Relaxed structures: Ru(0001) on TaN(001) (rock salt structure)

The metal film is strained to fit the substrate, and the learned potential PET-MAD placed it. DFT then relaxed the substrate's upper half and the film's two nearest planes, with the rest of the film rigid.

The substrate's slab alone (40 N and 40 Ta atoms), relaxed in r2SCAN+rVV10:
80
Lattice="3.1021 9.3063 0 -9.3063 3.1021 0 0 0 26.8716" pbc="T T F"
N -4.662 1.561 5.5
N -1.56 1.561 5.5
N -7.764 4.663 5.5
N -4.662 4.663 5.5
N -1.56 4.663 5.5
N 1.542 4.663 5.5
N -4.662 7.765 5.5
N -1.56 7.765 5.5
N 1.542 7.765 5.5
N -4.662 10.867 5.5
Ta -0.009 0.009 5.83
Ta -6.213 3.111 5.83
Ta -3.111 3.111 5.83
Ta -0.009 3.111 5.83
Ta -6.213 6.213 5.83
Ta -3.111 6.213 5.83
Ta -0.009 6.213 5.83
Ta -6.213 9.315 5.83
Ta -3.111 9.315 5.83
Ta -0.009 9.315 5.83
N 0 0 7.877
Ta -4.653 1.551 7.877
Ta -1.551 1.551 7.877
N -6.204 3.102 7.877
N -3.102 3.102 7.877
N 0 3.102 7.877
Ta -7.755 4.653 7.877
Ta -4.653 4.653 7.877
Ta -1.551 4.653 7.877
Ta 1.551 4.653 7.877
N -6.204 6.204 7.877
N -3.102 6.204 7.877
N 0 6.204 7.877
Ta -4.653 7.755 7.877
Ta -1.551 7.755 7.877
Ta 1.551 7.755 7.877
N -6.204 9.306 7.877
N -3.102 9.306 7.877
N 0 9.306 7.877
Ta -4.653 10.857 7.877
N -1.552 1.368 10.045
N -4.65 1.732 10.047
N -4.652 4.476 10.049
N -7.755 4.832 10.049
N -1.554 4.833 10.048
N -7.757 7.579 10.048
N -1.556 7.576 10.046
N -4.653 7.94 10.044
N 1.55 7.937 10.048
N -4.653 10.677 10.045
Ta -9.145 3.1 10.145
Ta -6.366 9.311 10.145
Ta -2.941 9.31 10.149
Ta -6.361 3.101 10.154
Ta -2.939 3.101 10.155
Ta -0.161 3.101 10.154
Ta -6.045 6.209 10.155
Ta -3.267 6.208 10.153
Ta 0.155 6.208 10.154
Ta -0.163 9.305 10.151
Ta -1.55 1.589 12.117
Ta -7.731 4.626 12.123
Ta -1.542 4.644 12.122
Ta -4.665 4.664 12.123
Ta 1.527 4.685 12.123
Ta -4.659 7.719 12.117
Ta 1.536 7.72 12.121
Ta -1.537 7.779 12.121
Ta -1.561 10.841 12.122
Ta -4.641 10.898 12.121
N -3.113 3.108 12.445
N 0.022 3.096 12.448
N -3.091 6.204 12.44
N -6.183 9.31 12.429
N -3.123 9.298 12.438
N 0.021 9.319 12.445
N 3.082 9.308 12.429
N -6.182 3.1 12.485
N -6.228 6.213 12.451
N -0.024 6.208 12.483

The substrate's slab alone (40 N and 40 Ta atoms), relaxed in r2SCAN+rVV10:
80
Lattice="3.1021 9.3063 0 -9.3063 3.1021 0 0 0 26.8716" pbc="T T F"
N -4.662 1.561 5.5
N -1.56 1.561 5.5
N -7.764 4.663 5.5
N -4.662 4.663 5.5
N -1.56 4.663 5.5
N 1.542 4.663 5.5
N -4.662 7.765 5.5
N -1.56 7.765 5.5
N 1.542 7.765 5.5
N -4.662 10.867 5.5
Ta -0.009 0.009 5.83
Ta -6.213 3.111 5.83
Ta -3.111 3.111 5.83
Ta -0.009 3.111 5.83
Ta -6.213 6.213 5.83
Ta -3.111 6.213 5.83
Ta -0.009 6.213 5.83
Ta -6.213 9.315 5.83
Ta -3.111 9.315 5.83
Ta -0.009 9.315 5.83
N 0 0 7.877
Ta -4.653 1.551 7.877
Ta -1.551 1.551 7.877
N -6.204 3.102 7.877
N -3.102 3.102 7.877
N 0 3.102 7.877
Ta -7.755 4.653 7.877
Ta -4.653 4.653 7.877
Ta -1.551 4.653 7.877
Ta 1.551 4.653 7.877
N -6.204 6.204 7.877
N -3.102 6.204 7.877
N 0 6.204 7.877
Ta -4.653 7.755 7.877
Ta -1.551 7.755 7.877
Ta 1.551 7.755 7.877
N -6.204 9.306 7.877
N -3.102 9.306 7.877
N 0 9.306 7.877
Ta -4.653 10.857 7.877
N -4.637 1.561 10.057
N -1.535 1.561 10.057
N -7.739 4.663 10.057
N -4.637 4.663 10.057
N -1.535 4.663 10.057
N -7.739 7.765 10.057
N -4.637 7.765 10.057
N -1.535 7.765 10.057
N 1.567 7.765 10.057
N -4.637 10.867 10.057
Ta -9.294 3.111 10.215
Ta -6.191 3.111 10.215
Ta -3.089 3.111 10.215
Ta 0.013 3.111 10.215
Ta -6.191 6.213 10.215
Ta -3.089 6.213 10.215
Ta 0.013 6.213 10.215
Ta -6.191 9.315 10.215
Ta -3.089 9.315 10.215
Ta 0.013 9.315 10.215
Ta -1.561 1.549 12.167
Ta -7.765 4.651 12.167
Ta -4.663 4.651 12.167
Ta -1.56 4.651 12.167
Ta 1.542 4.651 12.167
Ta -4.663 7.753 12.167
Ta -1.561 7.753 12.167
Ta 1.542 7.753 12.167
Ta -4.663 10.855 12.167
Ta -1.56 10.855 12.167
N -6.211 3.1 12.524
N -3.109 3.1 12.524
N -0.007 3.1 12.524
N -6.211 6.202 12.524
N -3.109 6.202 12.524
N -0.007 6.202 12.524
N -6.211 9.305 12.524
N -3.109 9.305 12.524
N -0.007 9.305 12.524
N 3.095 9.305 12.524

The strained film alone (60 Ru atoms), relaxed in r2SCAN+rVV10:
60
Lattice="3.1021 9.3063 0 -9.3063 3.1021 0 0 0 26.8716" pbc="T T F"
Ru -1.512 1.85 14.809
Ru -4.2 2.057 14.809
Ru -0.064 4.125 14.809
Ru -2.753 4.332 14.809
Ru -5.441 4.539 14.809
Ru -8.13 4.746 14.809
Ru 1.383 6.4 14.809
Ru -1.305 6.607 14.809
Ru -3.994 6.814 14.809
Ru -6.682 7.02 14.809
Ru 2.831 8.675 14.809
Ru 0.143 8.882 14.809
Ru -2.546 9.089 14.809
Ru -5.234 9.295 14.809
Ru -3.787 11.57 14.809
Ru -0.117 2.547 16.848
Ru -2.805 2.754 16.848
Ru -5.494 2.961 16.848
Ru -8.183 3.168 16.848
Ru 1.331 4.822 16.848
Ru -1.358 5.029 16.848
Ru -4.046 5.236 16.848
Ru -6.735 5.443 16.848
Ru 0.09 7.304 16.848
Ru -2.599 7.511 16.848
Ru -5.287 7.718 16.848
Ru 1.537 9.579 16.848
Ru -1.151 9.786 16.848
Ru -3.84 9.992 16.848
Ru -6.528 10.199 16.848
Ru -1.514 1.849 18.961
Ru -4.202 2.056 18.961
Ru -0.066 4.124 18.961
Ru -2.755 4.33 18.961
Ru -5.443 4.537 18.961
Ru -8.132 4.744 18.961
Ru 1.381 6.399 18.961
Ru -1.307 6.605 18.961
Ru -3.996 6.812 18.961
Ru -6.684 7.019 18.961
Ru 2.829 8.673 18.961
Ru 0.14 8.88 18.961
Ru -2.548 9.087 18.961
Ru -5.237 9.294 18.961
Ru -3.789 11.569 18.961
Ru -0.135 2.538 21.089
Ru -2.824 2.745 21.089
Ru -5.512 2.952 21.089
Ru -8.201 3.159 21.089
Ru 1.312 4.813 21.089
Ru -1.376 5.02 21.089
Ru -4.065 5.227 21.089
Ru -6.753 5.433 21.089
Ru 0.071 7.295 21.089
Ru -2.617 7.502 21.089
Ru -5.306 7.708 21.089
Ru 1.519 9.57 21.089
Ru -1.169 9.776 21.089
Ru -3.858 9.983 21.089
Ru -6.546 10.19 21.089
